Relaxed structures from a DFT study of these cases:
- W on In's site with added H near the interface of amorphous Al2O3 on bixbyite In2O3(001)
- W on In's site near the interface of amorphous Al2O3 on bixbyite In2O3(001)

They can include metastable forms and reference structures, such as a clean host or a free molecule. Learned potentials proposed many of the starting structures, and made any amorphous part.

A periodic cell (Al44In47O138W, charge +2, net moment 1 μB), relaxed in r2SCAN:
230
Lattice="10.1571 0 0 0 10.1571 0 0 0 26.5713" pbc="T T T"
O 6.5 4.041 0.121
O 2.006 4.52 0.296
O 3.911 9.497 0.335
In 2.719 7.797 0.952
In 7.907 2.715 1.111
In 0.117 4.974 1.097
In 7.638 7.779 1.142
In 0.248 9.862 1.059
In 5.326 0.59 1.238
In 2.735 2.782 1.249
In 5.395 5.448 1.278
O 9.346 1.263 2.091
O 1.236 6.456 2.135
O 6.34 9.114 2.132
O 4.233 4.045 2.23
O 4.043 6.808 2.335
O 1.751 9.189 2.405
O 3.698 1.344 2.544
O 8.767 4.149 2.481
O 6.837 6.361 2.531
O 9.109 8.68 2.465
O 6.537 1.757 2.623
O 1.399 3.646 2.687
In 7.856 0.138 3.315
In 2.69 5.259 3.305
In 0.511 7.776 3.639
In 10.004 2.683 3.676
In 5.552 7.774 3.663
In 4.95 2.686 3.757
In 2.695 0.162 3.984
In 7.822 5.234 4.059
O 1.375 1.708 4.828
O 6.471 3.688 4.832
O 9.141 6.819 4.806
O 4.035 8.733 4.756
O 8.771 1.274 4.872
O 3.684 4.149 4.905
O 1.76 6.362 4.878
O 6.826 9.201 4.855
O 6.35 6.447 5.24
O 1.281 9.115 5.207
O 4.127 1.343 5.277
O 9.233 4.037 5.263
In 0.182 0.5 6.207
In 2.709 2.712 6.204
In 7.804 2.698 6.216
In 5.248 4.904 6.225
In 0.189 5.592 6.205
In 2.702 7.781 6.198
In 7.788 7.783 6.195
In 5.259 9.968 6.189
O 6.367 1.357 7.176
O 1.286 4.052 7.206
O 4.129 6.44 7.192
O 9.218 9.124 7.179
O 3.678 9.204 7.539
O 1.739 1.29 7.578
O 6.823 4.119 7.57
O 8.762 6.363 7.569
O 1.371 6.822 7.649
O 6.45 8.741 7.627
O 9.133 1.738 7.653
O 4.044 3.663 7.67
In 7.786 0.158 8.379
In 2.707 5.24 8.406
In 0.518 2.708 8.743
In 5.586 2.688 8.744
In 4.905 7.786 8.719
In 9.983 7.786 8.74
In 2.708 0.169 9.072
In 7.793 5.238 9.083
O 6.808 1.254 9.927
O 4.036 1.728 9.932
O 9.145 3.658 9.933
O 3.671 6.372 9.942
O 6.444 6.82 9.881
O 1.359 8.766 9.885
O 8.752 9.21 9.942
O 1.735 4.13 9.98
O 1.26 1.364 10.348
O 6.386 4.046 10.311
O 4.13 9.145 10.299
O 9.21 6.425 10.35
In 7.785 2.668 11.244
In 5.252 5.588 11.227
In 2.734 7.822 11.247
In 5.225 0.506 11.288
In 2.668 2.673 11.311
In 0.168 4.888 11.285
In 7.783 7.783 11.265
In 0.152 9.992 11.279
O 4.122 4.037 12.152
O 1.316 6.437 12.247
O 6.322 9.084 12.231
O 9.205 1.373 12.384
O 6.435 1.767 12.605
O 6.878 6.247 12.659
O 4.1 6.876 12.657
O 9.151 8.754 12.651
O 1.745 9.191 12.669
O 3.591 1.326 12.839
O 1.317 3.678 12.756
O 8.607 4.106 12.75
In 2.76 5.294 13.335
In 7.724 0.105 13.399
In 0.522 7.745 13.732
In 4.912 2.761 13.756
In 10 2.699 13.919
In 5.532 7.791 13.901
W 7.843 5.31 14.106
In 2.57 0.09 14.283
O 9.087 6.51 14.334
O 3.935 4.376 14.813
O 7.11 8.846 14.815
O 6.723 3.641 14.961
O 4.204 9.101 14.999
O 1.024 1.363 15.1
O 5.744 1.351 15.136
O 6.257 6.074 15.096
O 8.61 1.066 15.246
O 2.057 6.318 15.155
O 9.169 4.101 15.312
O 1.001 8.856 15.492
Al 7.226 2.068 15.739
Al 10.082 0.149 16.123
Al 4.769 0.234 16.075
Al 5.924 4.728 16.195
Al 2.972 4.918 16.212
O 3.319 1.176 16.321
O 1.516 3.851 16.298
Al 7.359 8.934 16.497
Al 1.533 7.311 16.612
Al 1.856 2.073 16.748
Al 10.102 4.746 16.656
O 10.137 6.48 17.057
O 9 9.154 17.053
O 4.551 4.119 17.157
O 6.096 10.036 17.208
O 7.318 4.911 17.373
O 6.814 7.599 17.433
O 7.217 2.178 17.497
O 2.748 6.128 17.531
O 0.607 1.025 17.558
O 1.353 8.377 18.105
O 9.639 3.873 18.2
O 2.339 2.821 18.424
Al 7.884 3.527 18.396
Al 7.457 6.313 18.409
Al 9.754 8.131 18.392
Al 4.079 3.186 18.592
O 4.168 8.613 18.595
Al 6.518 0.889 18.684
Al 5.789 8.218 18.804
Al 2.817 5.815 19.248
Al 0.7 0.65 19.318
O 4.922 1.733 19.265
Al 0.902 3.537 19.275
Al 2.635 8.713 19.3
O 8.805 6.935 19.421
O 6.113 6.604 19.514
O 6.744 9.468 19.589
O 6.845 3.959 19.728
O 3.999 4.535 19.748
O 9.665 9.5 19.654
O 2.364 0.231 19.834
O 7.697 1.487 19.971
O 1.412 5.026 19.989
O 0.243 2.163 20.163
O 2.473 7.232 20.292
Al 8.176 9.863 20.689
Al 3.956 0.972 20.77
Al 5.998 5.381 20.782
Al 6.557 2.585 20.947
Al 8.594 6.815 21.28
Al 9.322 2.266 21.622
O 3.184 2.473 21.554
Al 3.854 4.254 21.58
O 4.522 6.125 21.581
O 5.596 1.218 21.693
Al 1.671 6.207 21.658
O 5.553 3.887 21.825
O 7.429 5.646 21.784
O 7.844 8.381 21.785
O 3.801 9.477 21.769
O 9.164 0.535 22.021
O 10.084 6.202 22.028
O 7.821 2.938 22.118
Al 4.049 7.682 22.251
O 0.177 3.414 22.5
O 2.409 4.701 22.467
Al 1.851 2.859 22.782
O 2.412 7.389 22.849
O 1.509 0.979 22.911
Al 2.966 0.002 23.183
Al 7.029 4.202 23.16
Al 0.03 0.087 23.404
Al 10.009 4.982 23.412
Al 6.962 8.322 23.39
Al 5.765 1.195 23.461
O 5.245 7.801 23.584
O 0.139 8.588 23.952
O 6.949 10.054 23.979
O 4.14 0.945 24.094
O 6.221 2.729 24.17
O 8.504 4.671 24.209
O 6.192 5.403 24.176
O 7.995 7.392 24.442
O 1.706 3.205 24.56
O 0.928 5.888 24.55
Al 1.792 7.729 24.553
O 2.529 9.375 24.647
O 9.533 1.097 24.765
Al 4.887 6.378 24.89
O 4.133 4.59 25.2
Al 2.366 4.912 25.212
Al 7.541 5.815 25.285
Al 7.969 0.395 25.376
Al 9.484 7.809 25.406
O 3.176 6.818 25.46
Al 0.52 2.296 25.557
Al 5.296 3.288 25.566
Al 3.27 0.498 25.735
O 6.067 6.74 26.3
O 0.922 8.095 26.318
O 8.653 9.186 26.307
O 4.254 2.03 26.42
O 1.635 1.203 26.508
O 6.98 1.2 26.52
O 9.638 3.252 26.559
O 8.841 6.368 26.552

A periodic cell (Al44In47O138W, charge +3), relaxed in r2SCAN:
230
Lattice="10.1571 0 0 0 10.1571 0 0 0 26.5713" pbc="T T T"
O 6.501 4.048 0.117
O 2.007 4.526 0.301
O 3.911 9.501 0.337
In 2.722 7.8 0.95
In 7.908 2.72 1.107
In 0.116 4.983 1.092
In 7.638 7.783 1.141
In 0.251 9.863 1.056
In 5.33 0.592 1.235
In 2.736 2.784 1.248
In 5.398 5.451 1.278
O 9.35 1.264 2.092
O 1.239 6.456 2.139
O 6.343 9.118 2.137
O 4.238 4.047 2.232
O 4.046 6.811 2.339
O 1.754 9.19 2.407
O 3.705 1.347 2.546
O 8.773 4.148 2.483
O 6.841 6.362 2.534
O 9.111 8.681 2.469
O 6.545 1.759 2.625
O 1.41 3.645 2.694
In 7.862 0.139 3.309
In 2.697 5.26 3.298
In 0.517 7.779 3.635
In 10.011 2.68 3.667
In 5.56 7.773 3.658
In 4.958 2.686 3.751
In 2.705 0.161 3.977
In 7.832 5.234 4.053
O 1.384 1.706 4.83
O 6.481 3.686 4.837
O 9.155 6.815 4.811
O 4.049 8.732 4.761
O 8.781 1.269 4.876
O 3.694 4.152 4.911
O 1.773 6.358 4.882
O 6.839 9.2 4.861
O 6.362 6.446 5.246
O 1.296 9.111 5.211
O 4.139 1.342 5.281
O 9.245 4.034 5.264
In 0.196 0.498 6.196
In 2.72 2.71 6.192
In 7.819 2.695 6.206
In 5.263 4.899 6.216
In 0.205 5.586 6.194
In 2.719 7.778 6.189
In 7.803 7.778 6.187
In 5.274 9.965 6.178
O 6.382 1.349 7.178
O 1.297 4.049 7.214
O 4.15 6.434 7.202
O 9.238 9.122 7.179
O 3.7 9.195 7.547
O 1.754 1.285 7.583
O 6.838 4.11 7.58
O 8.783 6.362 7.58
O 6.473 8.734 7.636
O 9.144 1.74 7.661
O 4.057 3.655 7.673
O 1.397 6.816 7.652
In 7.807 0.153 8.36
In 2.727 5.235 8.389
In 0.537 2.698 8.733
In 5.597 2.674 8.726
In 4.928 7.779 8.709
In 10.014 7.79 8.72
In 2.729 0.164 9.063
In 7.819 5.226 9.076
O 6.826 1.23 9.927
O 4.057 1.72 9.948
O 6.463 6.804 9.897
O 1.387 8.759 9.893
O 8.785 9.219 9.941
O 9.177 3.659 9.962
O 1.778 4.116 9.981
O 3.683 6.361 9.956
O 6.4 4.021 10.316
O 4.156 9.132 10.308
O 1.276 1.36 10.357
O 9.244 6.423 10.356
In 7.802 2.637 11.221
In 0.239 4.903 11.248
In 5.255 5.555 11.192
In 7.819 7.794 11.226
In 5.254 0.487 11.274
In 2.679 2.658 11.317
In 2.766 7.822 11.251
In 0.186 9.98 11.277
O 4.125 4.036 12.194
O 6.351 9.045 12.237
O 1.365 6.436 12.259
O 9.229 1.377 12.389
O 6.454 1.735 12.608
O 7.01 6.106 12.605
O 4.19 6.857 12.671
O 9.173 8.74 12.652
O 1.769 9.174 12.683
O 1.323 3.696 12.774
O 8.562 4.088 12.778
O 3.584 1.329 12.857
In 7.76 0.091 13.395
In 2.801 5.306 13.371
In 4.927 2.744 13.737
In 0.538 7.727 13.746
In 10.026 2.682 13.92
In 5.515 7.859 13.922
W 7.835 5.28 14.073
In 2.556 0.095 14.302
O 9.018 6.538 14.33
O 7.106 8.852 14.821
O 4.092 4.496 14.878
O 6.756 3.644 14.954
O 4.196 9.11 15.021
O 1 1.352 15.107
O 6.346 6.059 15.052
O 2.052 6.315 15.145
O 8.595 1.074 15.238
O 5.695 1.387 15.159
O 9.199 4.158 15.242
O 0.997 8.853 15.495
Al 7.202 2.045 15.757
Al 10.066 0.136 16.137
Al 4.74 0.247 16.108
Al 5.806 4.7 16.126
Al 2.981 4.906 16.248
O 3.278 1.167 16.318
O 1.527 3.839 16.25
Al 7.334 8.934 16.513
Al 10.119 4.752 16.631
Al 1.525 7.312 16.624
Al 1.83 2.066 16.77
O 10.133 6.474 17.017
O 8.979 9.139 17.048
O 4.505 4.082 17.186
O 6.096 10.065 17.195
O 7.244 4.913 17.318
O 6.744 7.596 17.41
O 7.21 2.176 17.503
O 2.738 6.132 17.531
O 0.58 1.017 17.564
O 9.614 3.875 18.147
O 1.325 8.368 18.114
O 2.293 2.83 18.423
Al 7.849 3.557 18.361
Al 7.394 6.305 18.383
Al 9.725 8.136 18.408
Al 4.036 3.175 18.632
O 4.135 8.647 18.556
Al 6.497 0.89 18.7
Al 5.742 8.213 18.811
Al 0.668 0.655 19.336
O 4.891 1.722 19.266
Al 0.854 3.551 19.275
Al 2.785 5.816 19.257
Al 2.615 8.725 19.305
O 8.757 6.928 19.39
O 6.061 6.597 19.499
O 6.716 9.455 19.579
O 6.838 3.969 19.715
O 9.634 9.5 19.656
O 2.333 0.237 19.84
O 3.959 4.538 19.761
O 7.664 1.471 19.984
O 1.362 5.046 19.965
O 0.199 2.177 20.155
O 2.468 7.239 20.292
Al 8.145 9.868 20.699
Al 3.945 0.976 20.791
Al 5.984 5.39 20.79
Al 6.551 2.593 20.951
Al 8.578 6.82 21.272
Al 9.312 2.27 21.64
O 3.174 2.482 21.557
Al 3.842 4.266 21.593
O 4.513 6.132 21.591
O 5.585 1.226 21.697
Al 1.657 6.23 21.672
O 5.543 3.892 21.817
O 7.418 5.652 21.777
O 7.824 8.383 21.781
O 3.789 9.483 21.768
O 9.154 0.537 22.022
O 10.069 6.216 22.023
O 7.812 2.949 22.117
Al 4.045 7.689 22.264
O 0.169 3.42 22.504
O 2.387 4.714 22.455
Al 1.841 2.863 22.787
O 1.5 0.983 22.908
O 2.404 7.406 22.853
Al 2.954 0.004 23.189
Al 7.021 4.207 23.166
Al 0.022 0.088 23.407
Al 10 4.991 23.413
Al 6.955 8.327 23.397
Al 5.758 1.198 23.467
O 5.237 7.811 23.593
O 0.133 8.591 23.955
O 6.946 10.06 23.98
O 4.132 0.947 24.095
O 6.212 2.737 24.167
O 8.497 4.676 24.208
O 6.186 5.412 24.174
O 7.99 7.396 24.445
O 0.924 5.893 24.548
O 1.706 3.21 24.562
Al 1.785 7.736 24.562
O 2.519 9.382 24.655
O 9.531 1.102 24.766
Al 4.882 6.384 24.895
O 4.129 4.596 25.199
Al 2.362 4.919 25.217
Al 7.535 5.818 25.287
Al 7.968 0.399 25.378
Al 9.479 7.812 25.408
O 3.17 6.823 25.464
Al 0.518 2.3 25.559
Al 5.291 3.294 25.567
Al 3.268 0.502 25.739
O 6.064 6.746 26.303
O 0.917 8.096 26.323
O 8.65 9.19 26.31
O 4.253 2.034 26.422
O 1.633 1.209 26.512
O 6.979 1.207 26.52
O 9.638 3.259 26.559
O 8.837 6.37 26.554

A periodic cell (Al44In47O138W, charge +1, net moment 2 μB), relaxed in r2SCAN:
230
Lattice="10.1571 0 0 0 10.1571 0 0 0 26.5713" pbc="T T T"
O 6.5 4.048 0.103
O 1.997 4.507 0.282
O 3.909 9.491 0.326
In 2.713 7.793 0.953
In 7.902 2.714 1.108
In 0.116 4.968 1.101
In 7.639 7.776 1.145
In 0.244 9.857 1.06
In 5.321 0.586 1.238
In 2.733 2.78 1.25
In 5.396 5.448 1.281
O 9.343 1.263 2.079
O 1.238 6.456 2.126
O 6.34 9.112 2.124
O 4.233 4.041 2.219
O 4.044 6.806 2.329
O 1.753 9.188 2.394
O 3.698 1.343 2.535
O 8.762 4.147 2.473
O 6.839 6.358 2.525
O 9.111 8.679 2.457
O 6.536 1.757 2.612
O 1.395 3.652 2.678
In 7.857 0.138 3.316
In 2.693 5.259 3.309
In 0.513 7.776 3.641
In 10.005 2.682 3.677
In 5.554 7.774 3.666
In 4.953 2.686 3.758
In 2.697 0.162 3.984
In 7.826 5.235 4.06
O 4.036 8.736 4.747
O 1.381 1.711 4.818
O 6.477 3.688 4.825
O 9.144 6.819 4.797
O 6.828 9.201 4.848
O 8.776 1.276 4.865
O 3.69 4.15 4.897
O 1.763 6.365 4.872
O 6.355 6.448 5.233
O 1.283 9.117 5.198
O 4.132 1.345 5.268
O 9.241 4.038 5.254
In 0.189 0.503 6.209
In 2.715 2.714 6.206
In 7.81 2.702 6.219
In 5.255 4.906 6.227
In 0.195 5.593 6.208
In 2.708 7.785 6.2
In 7.796 7.785 6.196
In 5.265 9.973 6.191
O 6.372 1.362 7.173
O 1.294 4.055 7.205
O 4.136 6.444 7.188
O 9.226 9.126 7.174
O 3.686 9.209 7.533
O 1.747 1.292 7.572
O 9.143 1.743 7.647
O 6.831 4.125 7.567
O 8.771 6.365 7.563
O 1.382 6.824 7.645
O 6.459 8.746 7.621
O 4.052 3.665 7.665
In 7.796 0.163 8.377
In 2.716 5.243 8.411
In 0.527 2.712 8.746
In 5.594 2.695 8.746
In 4.917 7.788 8.717
In 9.997 7.791 8.739
In 2.721 0.177 9.071
In 7.808 5.241 9.083
O 6.822 1.26 9.927
O 4.048 1.738 9.941
O 9.159 3.668 9.932
O 3.686 6.371 9.947
O 6.458 6.822 9.877
O 1.373 8.774 9.884
O 8.764 9.22 9.941
O 1.749 4.136 9.991
O 1.274 1.375 10.349
O 6.396 4.047 10.318
O 9.229 6.435 10.35
O 4.144 9.148 10.294
In 7.806 2.675 11.244
In 5.269 5.593 11.229
In 2.746 7.827 11.244
In 5.244 0.506 11.281
In 2.68 2.683 11.322
In 0.186 4.9 11.294
In 7.795 7.789 11.257
In 0.164 10.003 11.272
O 4.139 4.049 12.187
O 6.333 9.085 12.233
O 1.339 6.445 12.262
O 9.228 1.383 12.393
O 6.458 1.763 12.607
O 6.902 6.255 12.662
O 4.117 6.889 12.664
O 9.157 8.762 12.652
O 1.754 9.202 12.669
O 1.355 3.694 12.791
O 8.635 4.113 12.756
O 3.607 1.338 12.854
In 7.741 0.112 13.394
In 2.793 5.313 13.36
In 4.944 2.764 13.746
In 0.523 7.758 13.721
In 10.021 2.708 13.919
In 5.547 7.804 13.9
W 7.858 5.321 14.109
In 2.58 0.097 14.275
O 9.126 6.496 14.363
O 7.117 8.865 14.819
O 6.731 3.649 14.94
O 4.051 4.462 14.87
O 4.212 9.118 15.011
O 1.038 1.361 15.117
O 6.282 6.103 15.095
O 5.755 1.374 15.157
O 2.077 6.303 15.181
O 8.621 1.063 15.259
O 9.169 4.075 15.339
O 1.006 8.848 15.501
Al 7.25 2.09 15.738
Al 10.084 0.145 16.124
Al 4.774 0.255 16.081
Al 5.831 4.725 16.116
Al 2.982 4.929 16.238
O 1.534 3.852 16.307
O 3.333 1.196 16.361
Al 7.356 8.947 16.499
Al 1.536 7.317 16.614
Al 10.112 4.747 16.654
Al 1.855 2.068 16.759
O 10.145 6.481 17.07
O 8.998 9.149 17.057
O 4.53 4.106 17.188
O 6.088 10.038 17.221
O 7.257 4.91 17.344
O 6.798 7.612 17.427
O 7.233 2.166 17.504
O 0.601 1.021 17.565
O 2.753 6.139 17.553
O 1.345 8.377 18.115
O 9.622 3.889 18.202
O 2.319 2.814 18.446
Al 7.857 3.555 18.362
Al 7.419 6.306 18.38
Al 9.744 8.111 18.386
Al 4.061 3.171 18.606
O 4.157 8.624 18.617
Al 6.522 0.886 18.689
Al 5.777 8.222 18.8
Al 0.686 0.64 19.32
O 4.92 1.728 19.281
Al 0.879 3.536 19.28
Al 2.812 5.809 19.263
Al 2.622 8.71 19.312
O 8.774 6.92 19.405
O 6.085 6.597 19.501
O 6.736 9.459 19.593
O 6.836 3.946 19.721
O 9.656 9.483 19.659
O 2.348 0.227 19.847
O 3.988 4.524 19.763
O 7.689 1.465 19.995
O 1.4 5.024 19.995
O 0.224 2.156 20.161
O 2.464 7.228 20.304
Al 8.167 9.85 20.692
Al 3.946 0.963 20.775
Al 5.979 5.368 20.766
Al 6.543 2.573 20.943
Al 8.574 6.802 21.265
Al 9.299 2.253 21.612
O 3.174 2.464 21.56
Al 3.842 4.246 21.59
O 4.51 6.115 21.585
O 5.582 1.208 21.7
Al 1.654 6.201 21.661
O 5.542 3.877 21.821
O 7.41 5.636 21.771
O 7.833 8.368 21.784
O 3.789 9.468 21.771
O 9.154 0.524 22.024
O 10.065 6.194 22.021
O 7.804 2.931 22.119
Al 4.034 7.673 22.249
O 0.159 3.403 22.491
O 2.392 4.694 22.467
Al 1.832 2.848 22.777
O 1.499 0.969 22.908
O 2.398 7.382 22.851
Al 7.012 4.199 23.152
Al 2.955 10.151 23.184
Al 0.021 0.079 23.404
Al 9.992 4.971 23.407
Al 6.952 8.312 23.389
Al 5.756 1.187 23.464
O 5.232 7.797 23.58
O 0.127 8.579 23.947
O 6.941 10.046 23.977
O 4.131 0.934 24.094
O 6.208 2.725 24.165
O 8.488 4.663 24.202
O 6.18 5.4 24.167
O 7.984 7.38 24.439
O 0.914 5.877 24.54
O 1.693 3.195 24.551
Al 1.78 7.723 24.556
O 2.517 9.37 24.647
O 9.527 1.091 24.764
Al 4.874 6.37 24.885
O 4.12 4.58 25.18
Al 2.355 4.904 25.201
Al 7.525 5.802 25.288
Al 7.963 0.389 25.375
Al 9.472 7.798 25.403
O 3.164 6.808 25.453
Al 0.513 2.29 25.557
Al 5.287 3.285 25.562
Al 3.263 0.494 25.736
O 6.054 6.734 26.291
O 0.913 8.082 26.308
O 8.645 9.179 26.3
O 4.248 2.028 26.414
O 1.631 1.199 26.501
O 6.973 1.202 26.51
O 9.629 3.252 26.549
O 8.831 6.36 26.546

A periodic cell (Al44In47O138W, charge -2, net moment 1 μB), relaxed in r2SCAN:
230
Lattice="10.1571 0 0 0 10.1571 0 0 0 26.5713" pbc="T T T"
O 6.51 4.066 0.064
O 1.953 4.506 0.245
O 3.886 9.47 0.31
In 2.672 7.775 0.957
In 7.874 2.704 1.11
In 0.089 4.96 1.1
In 0.214 9.846 1.071
In 5.289 0.569 1.245
In 2.708 2.791 1.24
In 7.618 7.761 1.151
In 5.367 5.443 1.27
O 9.309 1.258 2.074
O 1.205 6.451 2.125
O 6.312 9.101 2.123
O 4.214 4.026 2.208
O 4.014 6.795 2.318
O 1.729 9.175 2.391
O 3.665 1.335 2.526
O 8.734 4.14 2.468
O 6.81 6.343 2.517
O 9.083 8.669 2.454
O 6.508 1.753 2.599
O 1.366 3.653 2.664
In 7.826 0.13 3.33
In 2.669 5.256 3.32
In 9.98 2.677 3.683
In 0.481 7.765 3.655
In 5.518 7.763 3.676
In 4.926 2.677 3.763
In 2.669 0.155 3.99
In 7.796 5.224 4.065
O 1.355 1.707 4.821
O 6.45 3.675 4.835
O 9.109 6.812 4.805
O 4 8.728 4.758
O 8.747 1.269 4.872
O 3.663 4.14 4.899
O 1.731 6.356 4.88
O 6.792 9.194 4.857
O 6.325 6.438 5.237
O 1.25 9.11 5.205
O 4.105 1.339 5.272
O 9.214 4.028 5.257
In 0.157 0.493 6.223
In 2.686 2.705 6.22
In 7.78 2.693 6.236
In 5.224 4.901 6.24
In 0.163 5.582 6.223
In 2.677 7.778 6.216
In 7.762 7.778 6.213
In 5.232 9.967 6.21
O 6.34 1.355 7.197
O 1.266 4.044 7.215
O 4.108 6.439 7.207
O 9.191 9.118 7.193
O 3.654 9.203 7.549
O 1.717 1.28 7.578
O 6.8 4.12 7.58
O 8.738 6.355 7.571
O 6.425 8.738 7.642
O 9.111 1.732 7.659
O 4.024 3.66 7.675
O 1.349 6.814 7.656
In 7.761 0.158 8.41
In 2.687 5.238 8.433
In 0.498 2.701 8.763
In 5.566 2.693 8.773
In 4.879 7.784 8.751
In 9.962 7.782 8.759
In 2.685 0.164 9.092
In 7.778 5.238 9.101
O 4.019 1.728 9.944
O 9.124 3.66 9.932
O 6.424 6.815 9.901
O 1.336 8.76 9.895
O 6.79 1.26 9.965
O 1.719 4.128 10
O 3.649 6.364 9.977
O 8.73 9.213 9.966
O 6.376 4.049 10.339
O 4.103 9.139 10.321
O 1.25 1.365 10.357
O 9.198 6.434 10.36
In 5.2 0.509 11.319
In 2.667 2.672 11.337
In 7.78 2.684 11.28
In 0.156 4.886 11.306
In 5.247 5.589 11.276
In 2.693 7.814 11.281
In 7.753 7.786 11.286
In 0.131 9.998 11.3
O 4.131 4.027 12.192
O 1.254 6.424 12.348
O 6.291 9.092 12.26
O 9.194 1.387 12.395
O 6.433 1.788 12.669
O 6.886 6.288 12.717
O 4.07 6.873 12.691
O 9.095 8.762 12.695
O 1.684 9.176 12.673
O 1.356 3.663 12.79
O 8.689 4.16 12.755
O 3.62 1.306 12.867
In 7.696 0.132 13.423
In 2.755 5.28 13.379
In 4.913 2.753 13.82
In 0.411 7.72 13.787
In 10.012 2.714 13.933
In 5.5 7.804 13.927
W 7.881 5.319 14.158
In 2.561 0.061 14.266
O 3.985 4.404 14.843
O 8.8 6.908 14.853
O 6.956 9.019 14.919
O 6.835 3.65 15.023
O 4.154 9.073 15.049
O 1.071 1.389 15.117
O 8.693 1.135 15.234
O 2.12 6.286 15.249
O 5.774 1.352 15.272
O 9.323 4.25 15.319
O 6.275 6.209 15.259
O 1.086 8.868 15.464
Al 7.279 2.036 15.781
Al 7.92 8.06 15.964
Al 4.773 0.188 16.116
Al 10.122 0.156 16.102
Al 6.017 4.763 16.21
O 3.349 1.199 16.345
Al 3.061 4.951 16.282
O 1.608 3.869 16.375
Al 1.663 7.336 16.648
Al 1.897 2.083 16.741
Al 0.069 4.795 16.71
O 9.108 9.029 16.914
O 4.658 4.101 17.134
O 0.101 6.522 17.176
O 7.43 4.884 17.402
O 7.02 7.612 17.392
O 0.603 1.071 17.545
O 7.307 2.077 17.552
O 2.844 6.132 17.636
O 5.578 9.905 17.596
O 1.445 8.508 18.032
O 9.76 3.944 18.291
Al 7.988 3.491 18.406
Al 7.553 6.318 18.418
Al 9.848 8.121 18.357
O 2.428 2.797 18.463
Al 4.16 3.195 18.549
Al 5.827 8.309 18.602
Al 6.512 0.821 18.716
O 4.119 8.006 18.986
Al 0.734 0.699 19.278
Al 1.075 3.595 19.35
O 5.004 1.815 19.375
Al 3.319 6.209 19.403
O 6.183 6.603 19.423
O 8.885 6.94 19.444
Al 2.579 8.722 19.363
O 6.795 9.414 19.62
O 9.717 9.526 19.605
O 6.925 3.912 19.721
O 4.264 4.557 19.656
O 2.437 0.277 19.761
O 7.712 1.446 20.032
O 0.282 2.197 20.156
O 1.848 4.906 20.217
O 2.081 7.331 20.301
Al 5.93 5.315 20.604
Al 8.222 9.829 20.668
Al 3.93 1.013 20.771
Al 6.484 2.566 20.912
O 4.27 6.261 21.21
Al 8.559 6.779 21.259
Al 3.695 4.238 21.419
O 3.096 2.481 21.494
Al 9.257 2.266 21.558
Al 1.648 6.167 21.645
O 5.536 1.222 21.726
O 7.304 5.669 21.724
O 5.443 3.94 21.779
O 7.893 8.366 21.793
O 3.729 9.499 21.751
O 9.169 0.536 22.005
O 10.039 6.109 21.994
O 7.753 2.945 22.096
Al 3.981 7.722 22.194
O 0.142 3.394 22.477
O 2.48 4.68 22.65
Al 1.82 2.862 22.802
O 2.386 7.364 22.849
O 1.488 0.975 22.91
Al 6.936 4.229 23.091
Al 2.927 10.155 23.188
Al 6.944 8.29 23.348
Al 0.005 0.081 23.397
Al 9.945 4.947 23.405
Al 5.735 1.184 23.476
O 5.219 7.753 23.466
O 0.098 8.575 23.927
O 6.912 10.026 23.963
O 4.107 0.924 24.094
O 6.159 2.737 24.14
O 6.12 5.405 24.134
O 8.421 4.658 24.161
O 7.95 7.355 24.416
O 0.855 5.866 24.53
Al 1.747 7.709 24.543
O 1.651 3.162 24.568
O 2.49 9.358 24.638
O 9.496 1.076 24.755
Al 4.825 6.342 24.885
Al 2.329 4.884 25.149
O 4.106 4.569 25.25
Al 7.469 5.775 25.282
Al 7.936 0.365 25.37
O 3.13 6.792 25.403
Al 9.439 7.768 25.386
Al 0.479 2.266 25.57
Al 5.275 3.272 25.569
Al 3.234 0.484 25.741
O 6.008 6.731 26.262
O 0.883 8.052 26.281
O 8.613 9.154 26.28
O 4.231 2.013 26.408
O 1.611 1.181 26.489
O 6.936 1.201 26.48
O 9.59 3.24 26.535
O 8.788 6.341 26.525
